Relaxed structures from a DFT study of one CH4 molecule on free-standing monolayer h-BN with a six-atom hole (one ring) whose 6 rim atoms each carry one H

They can include metastable forms, forms that only their symmetry keeps from distorting, and reference structures, such as a clean host or a free molecule. Many lattices were held, and may come from another functional. Learned potentials proposed many of the starting structures, and made any amorphous part.

A sheet (33 B, 1 C, 10 H and 33 N atoms), relaxed in r2SCAN+rVV10:
77
Lattice="14.9898 0 0 -7.4949 12.9816 0 0 0 14" pbc="T T F"
H 7.457 11.285 4.735
N 8.704 9.396 4.81
B -5.027 10.119 4.847
B 7.459 10.09 4.801
N -4.979 11.537 4.848
H -5.85 12.04 4.817
N 7.459 7.237 4.916
N 9.957 7.238 4.932
B -3.782 7.959 4.937
B 6.209 7.954 4.913
B 8.709 7.954 4.885
N -3.78 9.397 4.905
N 6.214 9.398 4.872
B -2.533 10.124 4.943
B 4.955 10.121 4.918
N 4.909 11.538 4.942
H 5.78 12.041 4.928
B -3.777 12.285 4.923
N 3.713 0.756 4.97
N 6.211 0.751 4.997
N 8.705 0.751 5.016
N 11.203 0.756 5.028
H 1.453 0.888 5.007
B 2.49 1.487 5.004
B 4.966 1.474 4.994
B 7.458 1.472 5.011
B 9.95 1.474 5.027
N 2.469 2.912 5.036
N 4.963 2.915 5.01
N 7.458 2.914 5.012
N 9.954 2.915 5.031
B 3.717 3.639 5.019
B 6.212 3.636 5.005
B 8.705 3.636 5.012
B 11.2 3.639 5.04
N -1.289 5.085 5.044
N 1.216 5.084 5.037
N 3.714 5.079 5.011
N 6.21 5.077 4.988
N 8.707 5.077 4.987
N 11.203 5.079 5.017
B -2.536 5.801 5.014
B -0.037 5.801 5.031
B 2.463 5.801 5.013
B 4.961 5.798 4.985
B 7.459 5.796 4.965
B 9.956 5.798 4.98
N -2.535 7.241 4.982
N -0.036 7.242 5.008
N 2.462 7.241 4.993
N 4.961 7.238 4.956
B -1.285 7.962 4.987
B 1.212 7.962 4.996
B 3.71 7.96 4.965
N -1.285 9.403 4.974
N 1.211 9.403 4.989
N 3.707 9.398 4.952
B -0.037 10.125 4.987
B 2.46 10.124 4.979
N -2.527 11.567 4.952
N -0.037 11.567 4.995
N 2.455 11.567 4.994
B -1.283 12.288 4.984
B 1.21 12.288 5.005
B 3.705 12.286 4.99
H 13.463 0.889 5.085
B 12.427 1.487 5.062
H -0.036 1.969 5.113
N 12.448 2.913 5.068
N -0.036 2.975 5.097
B -1.287 3.643 5.073
B 1.214 3.643 5.059
H 9.544 8.623 7.804
H 7.786 8.903 7.79
H 8.907 10.284 7.836
C 8.741 9.261 8.175
H 8.728 9.235 9.265

A sheet (33 B, 1 C, 10 H and 33 N atoms), relaxed in r2SCAN+rVV10:
77
Lattice="14.9898 0 0 -7.4949 12.9816 0 0 0 14" pbc="T T F"
H 13.496 0.891 5.008
H 7.498 11.282 5.04
N 11.239 0.753 5.134
B 12.462 1.485 5.1
N 6.25 9.395 5.147
B 4.99 10.118 5.138
B 7.496 10.089 5.123
N 4.944 11.534 5.108
H 5.815 12.038 5.1
B 3.74 12.282 5.132
N 6.248 0.748 5.239
N 8.741 0.748 5.201
B 7.495 1.468 5.224
B 9.986 1.471 5.18
H -0.003 1.964 5.229
N 7.494 2.911 5.226
N 9.99 2.912 5.198
N 12.484 2.91 5.167
N -0.001 2.97 5.229
B -1.251 3.639 5.201
B 1.249 3.639 5.241
B 3.753 3.636 5.25
B 6.248 3.633 5.236
B 8.741 3.632 5.217
B 11.236 3.635 5.197
N -1.253 5.081 5.215
N 1.252 5.08 5.234
N 3.749 5.075 5.238
N 6.246 5.073 5.229
N 8.743 5.073 5.223
N 11.24 5.075 5.218
B -2.5 5.797 5.218
B -0.001 5.797 5.225
B 2.499 5.797 5.231
B 4.997 5.795 5.226
B 7.495 5.792 5.221
B 9.992 5.794 5.223
N -2.498 7.237 5.224
N 0 7.239 5.224
N 2.498 7.237 5.217
N 4.996 7.235 5.207
N 7.494 7.234 5.207
N 9.993 7.234 5.224
B -3.746 7.956 5.224
B -1.249 7.959 5.224
B 1.248 7.959 5.216
B 3.745 7.956 5.198
B 6.245 7.951 5.189
B 8.744 7.951 5.208
N -3.743 9.394 5.226
N -1.248 9.4 5.226
N 1.248 9.4 5.205
N 3.743 9.394 5.17
N 8.74 9.395 5.186
B -4.991 10.117 5.219
B -2.496 10.12 5.232
B 0 10.121 5.216
B 2.496 10.121 5.18
N -2.491 11.564 5.241
N 0 11.564 5.217
N 2.49 11.564 5.166
B -1.247 12.285 5.234
B 1.246 12.285 5.195
N 3.75 0.753 5.261
H 1.491 0.886 5.255
B 2.527 1.484 5.258
B 5.003 1.471 5.252
N 2.505 2.909 5.256
N 4.999 2.912 5.25
N -4.946 11.534 5.251
H -5.818 12.035 5.254
B -3.741 12.282 5.253
H 0.097 0.062 7.276
H 13.387 0.207 7.787
H 6.698 11.604 7.825
C 6.836 12.675 7.971
H 7.164 12.867 8.992

A sheet (33 B, 1 C, 10 H and 33 N atoms), relaxed in r2SCAN+rVV10:
77
Lattice="14.9898 0 0 -7.4949 12.9816 0 0 0 14" pbc="T T F"
H 13.491 0.858 5.013
B 12.459 1.452 5.127
H 7.495 11.248 5.11
N 11.236 0.72 5.181
H 1.49 0.852 5.239
B 9.984 1.437 5.239
H -0.005 1.93 5.22
N -0.003 2.936 5.237
N 12.481 2.876 5.198
B -1.253 3.606 5.228
B 11.234 3.602 5.247
N 3.741 9.361 5.243
N 6.248 9.361 5.221
B 4.988 10.084 5.21
B 7.494 10.055 5.195
N 2.488 11.53 5.233
N 4.942 11.501 5.176
H 5.813 12.004 5.163
B 3.738 12.249 5.192
N 3.748 0.719 5.308
N 6.246 0.714 5.313
N 8.739 0.714 5.271
B 5.001 1.437 5.315
B 7.493 1.435 5.298
B 2.525 1.451 5.277
N 2.503 2.876 5.285
N 4.997 2.878 5.316
N 7.493 2.877 5.305
N 9.988 2.878 5.257
B 1.247 3.605 5.268
B 3.751 3.602 5.304
B 6.246 3.599 5.312
B 8.739 3.599 5.289
N -1.255 5.047 5.263
N 1.25 5.047 5.283
N 3.747 5.042 5.303
N 6.244 5.04 5.308
N 8.741 5.039 5.299
N 11.238 5.041 5.278
B -2.502 5.764 5.278
B -0.003 5.764 5.281
B 2.497 5.764 5.293
B 4.995 5.761 5.301
B 7.493 5.759 5.3
B 9.99 5.761 5.294
N -2.5 7.204 5.296
N -0.002 7.205 5.294
N 2.496 7.204 5.287
N 4.994 7.201 5.282
N 7.492 7.2 5.285
N 9.991 7.201 5.3
B -3.748 7.922 5.299
B -1.251 7.925 5.298
B 1.246 7.925 5.288
B 3.743 7.923 5.272
B 6.243 7.918 5.266
B 8.742 7.917 5.284
N -3.745 9.36 5.302
N -1.25 9.366 5.305
N 1.246 9.366 5.28
N 8.738 9.361 5.26
B -4.993 10.083 5.291
B -2.498 10.087 5.308
B -0.002 10.087 5.292
B 2.494 10.087 5.251
N -4.947 11.5 5.315
N -2.493 11.53 5.313
N -0.002 11.53 5.291
H -5.82 12.002 5.312
B -3.743 12.249 5.313
B -1.249 12.251 5.307
B 1.244 12.251 5.265
H 0.144 0.208 7.257
H 13.451 0.278 7.834
H 6.829 11.71 7.826
C 6.928 12.785 7.977
H 14.781 -0.001 8.987

A sheet (33 B, 1 C, 10 H and 33 N atoms), relaxed in r2SCAN+rVV10:
77
Lattice="14.9898 0 0 -7.4949 12.9816 0 0 0 14" pbc="T T F"
H 7.468 12.843 5.022
C 0.094 0.19 6.054
H -0.459 1.117 6.207
H 1.152 0.358 6.26
H 7.206 12.4 6.722
N 6.276 0.737 8.733
N 8.77 0.737 8.746
B 5.031 1.46 8.742
B 7.523 1.458 8.731
H 0.029 1.952 8.731
N 5.028 2.901 8.73
N 7.523 2.9 8.723
N 10.019 2.901 8.74
N 0.029 2.959 8.733
B -1.221 3.628 8.746
B 1.278 3.628 8.745
B 3.782 3.625 8.737
B 6.276 3.622 8.725
B 8.77 3.622 8.728
B 11.265 3.625 8.743
N -1.224 5.07 8.738
N 1.281 5.07 8.739
N 3.778 5.064 8.731
N 6.275 5.062 8.73
N 8.772 5.062 8.73
N 11.269 5.064 8.731
B -2.471 5.787 8.737
B 0.028 5.787 8.737
B 2.528 5.787 8.74
B 5.026 5.784 8.739
B 7.523 5.781 8.741
B 10.021 5.784 8.736
N -2.47 7.227 8.741
N 0.028 7.228 8.738
N 2.526 7.227 8.75
B -1.22 7.948 8.741
B 1.277 7.948 8.748
N -1.22 9.389 8.745
B 0.028 10.111 8.75
N 0.028 11.553 8.748
B -1.218 12.274 8.745
N 3.778 0.743 8.774
N 11.267 0.742 8.805
B 2.555 1.474 8.812
B 10.015 1.46 8.761
B 12.491 1.474 8.824
N 2.534 2.899 8.761
N 12.513 2.898 8.765
N 5.025 7.224 8.764
N 7.523 7.223 8.771
N 10.022 7.224 8.752
B -3.718 7.946 8.755
B 3.774 7.945 8.77
B 6.274 7.94 8.791
B 8.773 7.94 8.78
N -3.715 9.384 8.77
N 1.276 9.389 8.758
N 3.772 9.384 8.797
N 6.278 9.383 8.844
N 8.768 9.383 8.822
B -4.963 10.107 8.797
B -2.468 10.11 8.757
B 2.524 10.11 8.781
B 5.019 10.106 8.838
N -4.917 11.524 8.789
N -2.463 11.553 8.758
N 2.519 11.553 8.786
H -5.788 12.027 8.797
B -3.713 12.272 8.776
B 1.275 12.274 8.759
B 3.768 12.272 8.819
H 1.521 0.879 8.897
H 13.526 0.878 8.897
B 7.524 10.076 8.884
N 4.972 11.523 8.857
H 5.843 12.028 8.886
H 7.525 11.269 8.978
